Relaxed structures from a DFT study of atomic I adsorbed on Si-terminated Mo3Si(110) precovered with 8.9 Si per nm²

They can include metastable forms and reference structures, such as a clean host or a free molecule. Learned potentials proposed many of the starting structures, and made any amorphous part.

A slab (Mo48Si36), relaxed in rev-vdW-DF2 with the first 32 atoms held:
84
Lattice="11.9807 0 0 -3.9936 11.2955 0 0 0 22.5" pbc="T T F"
Si 5.99 0 6
Si 9.984 1.412 6
Si 1.997 2.824 6
Si 5.99 4.236 6
Si -1.997 5.648 6
Si 1.997 7.06 6
Si 5.99 8.472 6
Si -1.997 9.884 6
Mo 0.499 0.706 6.865
Mo 3.494 0.706 6.865
Mo -0.499 3.53 6.865
Mo 8.486 3.53 6.865
Mo 4.493 6.354 6.865
Mo 7.488 6.354 6.865
Mo 0.499 9.178 6.865
Mo 3.494 9.178 6.865
Mo 7.987 0.706 7.729
Mo 5.99 2.118 7.729
Mo 3.994 3.53 7.729
Mo 1.997 4.942 7.729
Mo 0 6.354 7.729
Mo -1.997 7.766 7.729
Mo 7.987 9.178 7.729
Mo 5.99 10.589 7.729
Mo 1.498 2.118 8.594
Mo 10.483 2.118 8.594
Mo 6.489 4.942 8.594
Mo 9.485 4.942 8.594
Mo 2.496 7.766 8.594
Mo 5.491 7.766 8.594
Mo -1.498 10.589 8.594
Mo 1.498 10.589 8.594
Si 0.006 0 9.44
Si 3.998 1.404 9.44
Si 3.989 5.656 9.439
Si 7.982 7.059 9.44
Si 0.002 8.479 9.429
Si 3.992 9.876 9.429
Si 7.997 2.825 9.457
Si -0.01 4.234 9.456
Mo 9.458 0.661 10.316
Mo 6.532 0.751 10.315
Mo 5.468 3.476 10.291
Mo 2.519 3.583 10.291
Mo 1.455 6.309 10.315
Mo -1.471 6.399 10.316
Mo -2.535 9.137 10.315
Mo 6.529 9.218 10.315
Mo 2.017 0.736 11.128
Mo 0.002 2.113 11.143
Mo 7.986 4.947 11.143
Mo 5.971 6.324 11.128
Mo 3.994 7.753 11.144
Mo -0.001 10.602 11.144
Mo 9.984 3.53 11.177
Mo 1.997 9.178 11.161
Mo 4.478 2.048 12.072
Mo 7.622 2.174 12.137
Mo 0.367 4.885 12.136
Mo 3.51 5.011 12.072
Mo 8.421 7.643 12.11
Mo -0.429 7.911 12.072
Mo 4.423 10.443 12.072
Mo 7.554 10.712 12.11
Si 2.083 2.951 12.741
Si 5.905 4.109 12.741
Si 6.072 0.123 12.771
Si 9.963 1.325 12.785
Si -1.975 5.733 12.785
Si 1.915 6.936 12.771
Si 6.082 8.552 12.773
Si -2.087 9.802 12.773
Si 3.32 0.44 13.643
Si 0.864 0.959 13.633
Si 7.12 6.105 13.633
Si 4.664 6.621 13.643
Si 3.241 8.817 13.648
Si 0.753 9.539 13.648
Si -0.505 3.079 13.677
Si 8.486 3.983 13.678
Si 8.046 0.676 14.292
Si -0.059 6.38 14.291
Si -2.081 7.804 14.288
Si 6.076 10.551 14.288

A slab (Mo48Si36), relaxed in rev-vdW-DF2 with the first 32 atoms held:
84
Lattice="11.9807 0 0 -3.9936 11.2955 0 0 0 22.5" pbc="T T F"
Si 5.99 0 6
Si 9.984 1.412 6
Si 1.997 2.824 6
Si 5.99 4.236 6
Si -1.997 5.648 6
Si 1.997 7.06 6
Si 5.99 8.472 6
Si -1.997 9.884 6
Mo 0.499 0.706 6.865
Mo 3.494 0.706 6.865
Mo -0.499 3.53 6.865
Mo 8.486 3.53 6.865
Mo 4.493 6.354 6.865
Mo 7.488 6.354 6.865
Mo 0.499 9.178 6.865
Mo 3.494 9.178 6.865
Mo 7.987 0.706 7.729
Mo 5.99 2.118 7.729
Mo 3.994 3.53 7.729
Mo 1.997 4.942 7.729
Mo 0 6.354 7.729
Mo -1.997 7.766 7.729
Mo 7.987 9.178 7.729
Mo 5.99 10.589 7.729
Mo 1.498 2.118 8.594
Mo 10.483 2.118 8.594
Mo 6.489 4.942 8.594
Mo 9.485 4.942 8.594
Mo 2.496 7.766 8.594
Mo 5.491 7.766 8.594
Mo -1.498 10.589 8.594
Mo 1.498 10.589 8.594
Si 0 0.006 9.435
Si 3.994 1.402 9.445
Si 8 2.825 9.442
Si -0.006 4.232 9.446
Si 4 5.651 9.446
Si 7.974 7.059 9.442
Si 0 8.481 9.445
Si 3.993 9.877 9.435
Mo 9.462 0.657 10.34
Mo 6.541 0.758 10.306
Mo 5.476 3.478 10.291
Mo 2.526 3.567 10.293
Mo 1.468 6.316 10.293
Mo -1.483 6.405 10.291
Mo -2.548 9.125 10.306
Mo 6.512 9.226 10.34
Mo 9.981 3.527 11.144
Mo 7.987 4.942 11.144
Mo 5.993 6.356 11.144
Mo 0 10.59 11.14
Mo 1.997 0.712 11.16
Mo 0.006 2.135 11.162
Mo 3.987 7.748 11.162
Mo 1.996 9.172 11.16
Mo 4.449 2.055 12.058
Mo 0.454 4.888 12.057
Mo 3.539 4.996 12.057
Mo -0.455 7.828 12.058
Mo 4.379 10.426 12.108
Mo 7.601 10.754 12.108
Mo 7.628 2.178 12.159
Mo 8.346 7.706 12.159
Si 6.01 0.12 12.726
Si 5.902 4.101 12.746
Si -1.909 5.783 12.746
Si -2.017 9.764 12.726
Si 9.971 1.305 12.803
Si 2.082 2.991 12.801
Si 1.911 6.892 12.801
Si 6.003 8.579 12.802
Si -0.806 3.387 13.63
Si 4.799 6.497 13.63
Si 3.442 0.402 13.666
Si 1.049 1.033 13.695
Si 8.673 3.931 13.657
Si 7.301 5.952 13.657
Si 2.946 8.849 13.695
Si 0.553 9.481 13.666
Si 7.801 0.727 14.247
Si 8.173 9.157 14.247
Si 4.868 9.907 14.707
Si 7.114 11.273 14.708

A slab (Mo48Si36), relaxed in rev-vdW-DF2 with the first 32 atoms held:
84
Lattice="11.9807 0 0 -3.9936 11.2955 0 0 0 22.5" pbc="T T F"
Si 5.99 0 6
Si 9.984 1.412 6
Si 1.997 2.824 6
Si 5.99 4.236 6
Si -1.997 5.648 6
Si 1.997 7.06 6
Si 5.99 8.472 6
Si -1.997 9.884 6
Mo 0.499 0.706 6.865
Mo 3.494 0.706 6.865
Mo -0.499 3.53 6.865
Mo 8.486 3.53 6.865
Mo 4.493 6.354 6.865
Mo 7.488 6.354 6.865
Mo 0.499 9.178 6.865
Mo 3.494 9.178 6.865
Mo 7.987 0.706 7.729
Mo 5.99 2.118 7.729
Mo 3.994 3.53 7.729
Mo 1.997 4.942 7.729
Mo 0 6.354 7.729
Mo -1.997 7.766 7.729
Mo 7.987 9.178 7.729
Mo 5.99 10.589 7.729
Mo 1.498 2.118 8.594
Mo 10.483 2.118 8.594
Mo 6.489 4.942 8.594
Mo 9.485 4.942 8.594
Mo 2.496 7.766 8.594
Mo 5.491 7.766 8.594
Mo -1.498 10.589 8.594
Mo 1.498 10.589 8.594
Si 0.008 0.019 9.443
Si 8.006 2.827 9.449
Si 0 4.238 9.44
Si 4.003 5.646 9.438
Si 7.968 7.053 9.442
Si -0.008 8.485 9.442
Si 3.994 1.399 9.452
Si 3.992 9.879 9.452
Mo 9.444 0.65 10.35
Mo 6.548 0.743 10.319
Mo 5.473 3.473 10.29
Mo 2.538 3.574 10.293
Mo 1.468 6.321 10.298
Mo -1.479 6.413 10.287
Mo -2.551 9.137 10.307
Mo 6.514 9.237 10.309
Mo 0.021 2.148 11.146
Mo 10 3.56 11.145
Mo 7.985 4.942 11.139
Mo 3.972 7.743 11.118
Mo 1.984 9.157 11.136
Mo 2.011 0.718 11.176
Mo 5.981 6.34 11.153
Mo 0.005 10.588 11.151
Mo 4.478 2.041 12.082
Mo 7.644 2.172 12.145
Mo 0.459 4.907 12.057
Mo 3.545 5.025 12.066
Mo 8.381 7.695 12.112
Mo -0.486 7.854 12.063
Mo 7.521 10.762 12.124
Mo 4.417 10.398 12.181
Si 5.926 4.073 12.735
Si 6.061 8.489 12.711
Si 6.059 0.117 12.76
Si 9.993 1.423 12.768
Si 2.109 2.99 12.761
Si -1.891 5.783 12.754
Si 1.902 6.943 12.793
Si -2.087 9.781 12.753
Si 7.327 5.957 13.634
Si 3.308 0.483 13.672
Si 0.856 1.059 13.655
Si -0.61 3.289 13.661
Si 8.718 3.929 13.659
Si 4.886 6.403 13.658
Si 2.759 9.027 13.65
Si 0.389 9.557 13.693
Si 8.029 0.841 14.323
Si 8.14 9.126 14.317
Si 6.077 10.733 14.295
Si 4.813 8.708 14.826

A slab (Mo48Si36), relaxed in rev-vdW-DF2 with the first 32 atoms held:
84
Lattice="11.9807 0 0 -3.9936 11.2955 0 0 0 22.5" pbc="T T F"
Si 5.99 0 6
Si 9.984 1.412 6
Si 1.997 2.824 6
Si 5.99 4.236 6
Si -1.997 5.648 6
Si 1.997 7.06 6
Si 5.99 8.472 6
Si -1.997 9.884 6
Mo 0.499 0.706 6.865
Mo 3.494 0.706 6.865
Mo -0.499 3.53 6.865
Mo 8.486 3.53 6.865
Mo 4.493 6.354 6.865
Mo 7.488 6.354 6.865
Mo 0.499 9.178 6.865
Mo 3.494 9.178 6.865
Mo 7.987 0.706 7.729
Mo 5.99 2.118 7.729
Mo 3.994 3.53 7.729
Mo 1.997 4.942 7.729
Mo 0 6.354 7.729
Mo -1.997 7.766 7.729
Mo 7.987 9.178 7.729
Mo 5.99 10.589 7.729
Mo 1.498 2.118 8.594
Mo 10.483 2.118 8.594
Mo 6.489 4.942 8.594
Mo 9.485 4.942 8.594
Mo 2.496 7.766 8.594
Mo 5.491 7.766 8.594
Mo -1.498 10.589 8.594
Mo 1.498 10.589 8.594
Si 0.009 -0.001 9.441
Si 3.981 1.412 9.432
Si 7.982 2.831 9.437
Si -0.003 4.233 9.436
Si 3.992 5.653 9.448
Si 0.008 8.484 9.443
Si 3.995 9.88 9.435
Si 7.993 7.041 9.46
Mo 9.459 0.659 10.284
Mo 6.517 0.753 10.301
Mo 5.436 3.494 10.302
Mo 2.515 3.59 10.32
Mo 1.467 6.322 10.334
Mo -1.463 6.398 10.326
Mo -2.52 9.108 10.317
Mo 6.544 9.208 10.293
Mo 1.982 0.689 11.13
Mo -0.011 2.094 11.147
Mo 9.971 3.508 11.137
Mo 5.996 6.364 11.143
Mo 4.012 7.783 11.133
Mo 2.025 9.203 11.142
Mo 7.966 4.916 11.165
Mo 0.018 10.623 11.171
Mo 4.455 10.533 12.05
Mo 4.381 2.057 12.085
Mo 7.523 2.192 12.082
Mo 0.364 4.818 12.098
Mo 3.483 5.117 12.141
Mo -0.333 7.886 12.106
Mo 7.555 10.618 12.076
Mo 8.504 7.604 12.169
Si 6.103 8.585 12.749
Si 6.111 0.111 12.785
Si 9.898 1.268 12.75
Si 2.04 2.929 12.772
Si 5.833 4.138 12.755
Si -1.943 5.662 12.766
Si 1.986 7.078 12.806
Si -2.071 9.774 12.753
Si 3.193 0.476 13.644
Si 0.718 0.94 13.641
Si -0.74 3.1 13.643
Si 4.827 6.655 13.645
Si 8.672 3.776 13.658
Si 7.202 5.999 13.669
Si 3.471 8.876 13.66
Si 0.607 9.693 13.675
Si 0.03 6.339 14.182
Si 5.913 2.131 14.277
Si 2.047 4.954 14.339
Si -1.984 7.725 14.351

A slab (IMo48Si36), relaxed in rev-vdW-DF2 with the first 32 atoms held:
85
Lattice="11.9807 0 0 -3.9936 11.2955 0 0 0 22.5" pbc="T T F"
Si 5.99 0 6
Si 9.984 1.412 6
Si 1.997 2.824 6
Si 5.99 4.236 6
Si -1.997 5.648 6
Si 1.997 7.06 6
Si 5.99 8.472 6
Si -1.997 9.884 6
Mo 0.499 0.706 6.865
Mo 3.494 0.706 6.865
Mo -0.499 3.53 6.865
Mo 8.486 3.53 6.865
Mo 4.493 6.354 6.865
Mo 7.488 6.354 6.865
Mo 0.499 9.178 6.865
Mo 3.494 9.178 6.865
Mo 7.987 0.706 7.729
Mo 5.99 2.118 7.729
Mo 3.994 3.53 7.729
Mo 1.997 4.942 7.729
Mo 0 6.354 7.729
Mo -1.997 7.766 7.729
Mo 7.987 9.178 7.729
Mo 5.99 10.589 7.729
Mo 1.498 2.118 8.594
Mo 10.483 2.118 8.594
Mo 6.489 4.942 8.594
Mo 9.485 4.942 8.594
Mo 2.496 7.766 8.594
Mo 5.491 7.766 8.594
Mo -1.498 10.589 8.594
Mo 1.498 10.589 8.594
Si 0.003 -0.001 9.44
Si 4.002 1.405 9.438
Si -0.011 4.237 9.45
Si 3.993 5.654 9.439
Si 7.978 7.059 9.445
Si -0.004 8.475 9.427
Si 3.991 9.879 9.439
Si 8.001 2.826 9.457
Mo 9.455 0.662 10.32
Mo 6.539 0.753 10.315
Mo 5.485 3.467 10.299
Mo 2.522 3.586 10.286
Mo 1.455 6.308 10.313
Mo -1.48 6.395 10.319
Mo -2.544 9.138 10.315
Mo 6.521 9.224 10.322
Mo 2.018 0.736 11.125
Mo 0.011 2.12 11.136
Mo 5.969 6.326 11.133
Mo 3.993 7.753 11.149
Mo 1.991 9.166 11.148
Mo -0.006 10.597 11.134
Mo 9.986 3.535 11.17
Mo 7.982 4.939 11.154
Mo 4.461 2.056 12.072
Mo 0.359 4.887 12.131
Mo 3.511 5.015 12.068
Mo 8.418 7.646 12.117
Mo -0.425 7.902 12.07
Mo 4.408 10.436 12.106
Mo 7.557 10.728 12.123
Mo 7.65 2.157 12.198
Si 6.034 0.114 12.717
Si 2.081 2.959 12.732
Si 10.034 1.38 12.767
Si 5.893 4.106 12.751
Si -1.984 5.723 12.797
Si 1.914 6.93 12.774
Si 6.084 8.57 12.783
Si -2.079 9.797 12.764
Si 0.923 0.935 13.639
Si 7.105 6.12 13.633
Si 4.669 6.616 13.65
Si 0.732 9.541 13.644
Si 3.365 0.417 13.655
Si -0.408 3.073 13.7
Si 8.427 4.009 13.715
Si 3.229 8.807 13.659
Si 8.125 0.654 14.189
Si -0.055 6.384 14.294
Si -2.081 7.8 14.291
Si 6.164 10.641 14.296
I 6.981 0.553 16.4

A slab (IMo48Si36), relaxed in rev-vdW-DF2 with the first 32 atoms held:
85
Lattice="11.9807 0 0 -3.9936 11.2955 0 0 0 22.5" pbc="T T F"
Si 5.99 0 6
Si 9.984 1.412 6
Si 1.997 2.824 6
Si 5.99 4.236 6
Si -1.997 5.648 6
Si 1.997 7.06 6
Si 5.99 8.472 6
Si -1.997 9.884 6
Mo 0.499 0.706 6.865
Mo 3.494 0.706 6.865
Mo -0.499 3.53 6.865
Mo 8.486 3.53 6.865
Mo 4.493 6.354 6.865
Mo 7.488 6.354 6.865
Mo 0.499 9.178 6.865
Mo 3.494 9.178 6.865
Mo 7.987 0.706 7.729
Mo 5.99 2.118 7.729
Mo 3.994 3.53 7.729
Mo 1.997 4.942 7.729
Mo 0 6.354 7.729
Mo -1.997 7.766 7.729
Mo 7.987 9.178 7.729
Mo 5.99 10.589 7.729
Mo 1.498 2.118 8.594
Mo 10.483 2.118 8.594
Mo 6.489 4.942 8.594
Mo 9.485 4.942 8.594
Mo 2.496 7.766 8.594
Mo 5.491 7.766 8.594
Mo -1.498 10.589 8.594
Mo 1.498 10.589 8.594
Si 0.009 0.002 9.441
Si 3.993 5.652 9.436
Si 7.982 7.061 9.432
Si 0.003 8.485 9.434
Si 3.99 9.882 9.431
Si 4.001 1.407 9.456
Si 7.991 2.829 9.453
Si -0.003 4.238 9.455
Mo 9.457 0.666 10.315
Mo 6.513 0.764 10.324
Mo 5.451 3.452 10.313
Mo 2.536 3.571 10.291
Mo 1.457 6.315 10.313
Mo -1.469 6.404 10.311
Mo -2.533 9.141 10.304
Mo 6.533 9.224 10.312
Mo 2.028 0.739 11.126
Mo 0.005 2.115 11.14
Mo 7.992 4.956 11.137
Mo 5.973 6.333 11.119
Mo 3.998 7.767 11.143
Mo -0.001 10.614 11.146
Mo 9.994 3.535 11.169
Mo 1.997 9.183 11.164
Mo 3.511 5.039 12.044
Mo 7.646 2.189 12.113
Mo 0.37 4.888 12.133
Mo 8.422 7.643 12.096
Mo -0.421 7.907 12.076
Mo 4.436 10.45 12.07
Mo 7.555 10.724 12.111
Mo 4.488 2.051 12.277
Si 2.063 2.988 12.73
Si 5.923 4.145 12.718
Si 6.117 0.11 12.774
Si 9.974 1.345 12.788
Si -1.974 5.725 12.785
Si 1.919 6.949 12.771
Si 6.086 8.558 12.766
Si -2.119 9.753 12.752
Si 0.897 0.937 13.645
Si 7.122 6.142 13.641
Si 4.695 6.591 13.639
Si 3.251 0.303 13.731
Si -0.439 3.063 13.697
Si 8.42 4.006 13.685
Si 3.261 8.814 13.661
Si 0.726 9.556 13.652
Si 8.05 0.717 14.294
Si -0.043 6.375 14.298
Si -2.086 7.766 14.295
Si 6.071 10.568 14.283
I 4.481 2.18 15.294

A slab (IMo48Si36), relaxed in rev-vdW-DF2 with the first 32 atoms held:
85
Lattice="11.9807 0 0 -3.9936 11.2955 0 0 0 22.5" pbc="T T F"
Si 5.99 0 6
Si 9.984 1.412 6
Si 1.997 2.824 6
Si 5.99 4.236 6
Si -1.997 5.648 6
Si 1.997 7.06 6
Si 5.99 8.472 6
Si -1.997 9.884 6
Mo 0.499 0.706 6.865
Mo 3.494 0.706 6.865
Mo -0.499 3.53 6.865
Mo 8.486 3.53 6.865
Mo 4.493 6.354 6.865
Mo 7.488 6.354 6.865
Mo 0.499 9.178 6.865
Mo 3.494 9.178 6.865
Mo 7.987 0.706 7.729
Mo 5.99 2.118 7.729
Mo 3.994 3.53 7.729
Mo 1.997 4.942 7.729
Mo 0 6.354 7.729
Mo -1.997 7.766 7.729
Mo 7.987 9.178 7.729
Mo 5.99 10.589 7.729
Mo 1.498 2.118 8.594
Mo 10.483 2.118 8.594
Mo 6.489 4.942 8.594
Mo 9.485 4.942 8.594
Mo 2.496 7.766 8.594
Mo 5.491 7.766 8.594
Mo -1.498 10.589 8.594
Mo 1.498 10.589 8.594
Si 0.004 -0.001 9.437
Si 3.998 1.402 9.442
Si 3.989 5.656 9.438
Si 7.986 7.062 9.436
Si 0.004 8.476 9.435
Si 3.994 9.881 9.436
Si 8.001 2.825 9.464
Si -0.012 4.241 9.457
Mo 9.46 0.671 10.327
Mo 6.534 0.754 10.321
Mo 5.474 3.471 10.29
Mo 2.515 3.593 10.285
Mo 1.457 6.307 10.313
Mo -1.469 6.389 10.322
Mo -2.53 9.134 10.31
Mo 6.529 9.219 10.306
Mo 2.019 0.732 11.13
Mo 0.013 2.118 11.1
Mo 7.98 4.952 11.135
Mo 5.969 6.33 11.117
Mo 3.995 7.758 11.147
Mo -0.002 10.6 11.15
Mo 9.992 3.527 11.192
Mo 1.997 9.18 11.161
Mo 4.48 2.041 12.075
Mo 3.508 5.016 12.07
Mo 8.422 7.648 12.102
Mo -0.424 7.891 12.077
Mo 4.423 10.453 12.076
Mo 7.563 10.698 12.096
Mo 7.641 2.186 12.161
Mo 0.346 4.843 12.166
Si 2.104 2.942 12.724
Si 5.887 4.116 12.726
Si 6.081 0.125 12.777
Si 10.007 1.333 12.799
Si -1.998 5.715 12.798
Si 1.904 6.922 12.769
Si 6.083 8.569 12.765
Si -2.078 9.782 12.768
Si 0.862 0.934 13.623
Si 7.081 6.169 13.628
Si 4.651 6.633 13.639
Si 3.244 8.815 13.647
Si 0.744 9.538 13.648
Si 3.325 0.425 13.653
Si 8.328 4.058 13.693
Si -0.357 3.054 13.766
Si 8.079 0.696 14.302
Si -0.055 6.346 14.302
Si -2.071 7.778 14.3
Si 6.082 10.553 14.293
I 10.696 3.325 16.164
